Relaxed point defects in InGeSe (R-3m)

Each is one defect in a periodic cell, named by the atoms that it adds and removes. Nearby atoms may have rearranged, and its site needn't be the most stable one. Unless it was free, the lattice is the bulk crystal's, which may come from another functional.

One interstitial H atom (Ge16HIn16Se16, charge +1), loosely relaxed in r2SCAN+rVV10:
49
Lattice="2.008 -10.4337 0 -10.0398 -3.4779 0 0 -4.6372 -11.7152" pbc="T T T"
H 0.042 -9.175 -11.3
Se -8.016 -16.197 -10.22
Se -3.997 -16.183 -10.225
Se -5.997 -12.703 -10.218
Se -2.013 -12.705 -10.235
Se -8.022 -9.217 -10.233
Se -4.042 -9.217 -10.217
Se -2.02 -5.719 -10.221
Se 0.01 -9.222 -9.795
In -3.992 -13.892 -8.929
In -0.006 -13.833 -8.93
In -2.229 -10.503 -8.85
In -6.046 -10.393 -8.921
In -7.988 -6.909 -8.94
In -4.008 -6.903 -8.922
In -0.003 -6.661 -8.856
In -7.804 -13.991 -8.842
Ge -4.017 -13.913 -6.29
Ge -6.022 -10.432 -6.288
Ge -8.027 -6.954 -6.304
Ge -4.027 -6.951 -6.294
Ge -0.004 -6.95 -6.255
Ge -2.019 -3.48 -6.302
Ge -8.022 -13.92 -6.23
Ge -2.021 -10.436 -6.238
Ge -8.021 -11.592 -5.464
Ge 0.002 -11.613 -5.461
Ge -6.023 -8.122 -5.468
Ge -2.019 -8.11 -5.465
Ge -4.014 -4.645 -5.466
Ge 0.004 -4.625 -5.486
Ge -6.001 -15.091 -5.442
Ge -4.026 -11.611 -5.444
In -0.003 -4.681 -2.875
In -4.036 -11.653 -2.816
In -0.017 -11.651 -2.827
In -8.045 -11.649 -2.83
In -6.03 -8.166 -2.837
In -2.013 -8.172 -2.832
In -8.016 -4.701 -2.811
In -4.021 -4.689 -2.834
Se -6.042 -12.814 -1.561
Se -8.05 -9.321 -1.578
Se -4.022 -9.328 -1.574
Se -0.006 -9.334 -1.569
Se -6.01 -5.863 -1.553
Se -1.993 -5.844 -1.582
Se -4.025 -2.379 -1.563
Se -0.004 -2.387 -1.571

One interstitial H atom (Ge16HIn16Se16, charge -1), relaxed in r2SCAN+rVV10:
49
Lattice="2.008 -10.4337 0 -10.0398 -3.4779 0 0 -4.6372 -11.7152" pbc="T T T"
Se -7.95 -16.233 -10.304
Se -2.099 -12.75 -10.289
Se -0.003 -9.117 -10.31
Se -3.997 -16.211 -10.164
Se -8.003 -9.235 -10.16
Se -6.105 -12.757 -10.124
Se -3.952 -9.271 -10.12
Se -2.008 -5.663 -10.126
In -8.256 -13.988 -8.913
In -4.05 -13.875 -8.935
In -0.002 -13.621 -8.911
In -1.793 -10.502 -8.917
In -5.986 -10.429 -8.926
In -8.026 -6.915 -8.921
In -3.964 -6.93 -8.928
In -0.015 -6.882 -8.936
H 0.012 -11.571 -8.394
Ge -8.024 -13.91 -6.286
Ge -4.012 -13.911 -6.299
Ge -6.027 -10.435 -6.294
Ge -2.018 -10.429 -6.291
Ge -8.041 -6.951 -6.29
Ge -4.018 -6.954 -6.295
Ge -0.001 -6.963 -6.3
Ge -2.01 -3.484 -6.288
Ge -6.013 -15.073 -5.461
Ge -8.026 -11.599 -5.467
Ge -4.012 -11.598 -5.467
Ge 0.003 -11.596 -5.469
Ge -6.023 -8.12 -5.476
Ge -2.007 -8.121 -5.465
Ge 0.002 -4.65 -5.466
Ge -4.013 -4.646 -5.466
In -0.01 -11.638 -2.855
In -4.017 -11.655 -2.846
In -8.045 -11.64 -2.842
In -6.036 -8.155 -2.847
In -2.011 -8.159 -2.842
In -8.024 -4.691 -2.836
In -4.033 -4.677 -2.838
In -0.001 -4.676 -2.839
Se -6.027 -12.803 -1.576
Se -8.033 -9.322 -1.57
Se -4.027 -9.33 -1.592
Se -0.008 -9.324 -1.567
Se -2.013 -5.839 -1.579
Se -4.018 -2.367 -1.559
Se -0.006 -2.354 -1.576
Se -6.022 -5.853 -1.547

One interstitial H atom (Ge16HIn16Se16, atomic moments summing to 0.6 μB), loosely relaxed in r2SCAN+rVV10:
49
Lattice="2.008 -10.4337 0 -10.0398 -3.4779 0 0 -4.6372 -11.7152" pbc="T T T"
Se -3.977 -16.123 -10.255
Se -8.031 -16.166 -10.181
Se -6.008 -12.67 -10.176
Se -2.025 -12.667 -10.202
Se -8.013 -9.194 -10.212
Se -4.023 -9.177 -10.176
Se 0.005 -9.23 -10.25
Se -2.022 -5.714 -10.191
In -7.974 -6.865 -8.981
In 0.011 -6.894 -8.99
In -8.021 -13.84 -8.934
In -4 -13.849 -8.916
In -0.021 -13.83 -8.943
In -6.021 -10.353 -8.917
In -2.007 -10.356 -8.932
In -4.029 -6.862 -8.916
Ge -0.002 -6.951 -6.373
Ge -7.999 -6.901 -6.37
Ge -8.04 -13.865 -6.297
Ge -4.023 -13.884 -6.282
Ge -6.029 -10.397 -6.292
Ge -2.009 -10.382 -6.294
Ge -4.031 -6.916 -6.286
Ge -2.059 -3.418 -6.336
Ge 0.004 -4.6 -5.707
Ge -6.036 -15.052 -5.483
Ge -4.007 -11.564 -5.484
Ge 0.004 -11.557 -5.474
Ge -8.036 -11.55 -5.471
Ge -6.034 -8.087 -5.465
Ge -2.001 -8.063 -5.484
Ge -4.015 -4.613 -5.456
H 0.005 -4.647 -4.076
In -4.021 -11.615 -2.861
In -2.003 -8.107 -2.851
In -8.058 -4.691 -2.853
In -8.033 -11.605 -2.834
In -0.009 -11.614 -2.841
In -6.04 -8.15 -2.83
In -4.028 -4.67 -2.827
In -0.006 -4.698 -2.12
Se -6.012 -12.801 -1.614
Se -3.994 -9.305 -1.612
Se -0.009 -9.28 -1.586
Se -6.056 -5.83 -1.579
Se -4.02 -2.344 -1.585
Se -7.828 -9.426 -1.358
Se -2.231 -5.937 -1.371
Se -0.019 -2.145 -1.408

One In vacancy (Ge20In19Se20), relaxed in r2SCAN+rVV10:
59
Lattice="10.0398 -3.4779 0 -4.0159 2.3186 -11.7152 -8.0318 18.5487 -23.4304" pbc="T T T"
Se -9.983 19.693 -33.582
In -7.966 18.511 -32.354
Ge -1.94 14.981 -29.712
Ge -7.941 18.514 -29.736
Ge 0.084 13.806 -29.012
Ge -3.974 13.897 -28.822
Ge -5.986 17.357 -28.771
In -0.157 14.035 -26.438
In -8.13 14.014 -26.24
In -4.087 14.086 -26.184
In -6.047 17.385 -26.14
Se -6.117 12.8 -25.046
Se -2.044 12.852 -25.039
Se -4.043 16.331 -24.991
Se -8.241 16.388 -25.044
Se -6.007 10.351 -21.864
Se 2.031 10.43 -21.85
Se -3.98 13.868 -21.884
Se -1.99 10.416 -21.813
Se 0.028 13.946 -21.785
In -5.994 12.692 -20.66
In -3.997 9.235 -20.567
In 0.034 9.265 -20.575
In -1.985 12.744 -20.57
In 2.054 12.758 -20.612
Ge -5.973 12.653 -18.04
Ge 2.048 5.756 -17.92
Ge -3.977 9.231 -17.935
Ge 0.036 9.268 -17.945
Ge -1.955 12.745 -17.944
Ge -1.959 8.068 -17.158
Ge 2.043 8.092 -17.152
Ge -3.964 11.563 -17.157
Ge 4.057 4.617 -17.083
Ge 0.065 4.612 -17.025
In -4.185 4.701 -14.719
In -2.092 8.14 -14.532
In 1.962 8.181 -14.52
In -0.04 4.649 -14.384
In 3.818 4.603 -14.446
Se 1.892 3.427 -13.262
Se -2.246 3.552 -13.33
Se -4.109 6.933 -13.326
Se 3.961 6.999 -13.292
Se -0.064 7.058 -13.264
Se 4.09 4.65 -10.158
Se 6.009 1.118 -10.065
Se 0.043 4.596 -10.117
Se 2.19 1.066 -10.013
In -1.986 3.453 -8.884
In 2.101 3.457 -8.922
In 6.038 3.453 -8.836
In 4.15 -0.076 -8.602
Ge 2.148 3.443 -6.302
Ge -1.902 3.482 -6.271
Ge 4.19 -0.101 -5.926
Ge 0.125 2.314 -5.578
Ge 6.338 -1.339 -5.272
Se 7.265 -1.875 -2.873
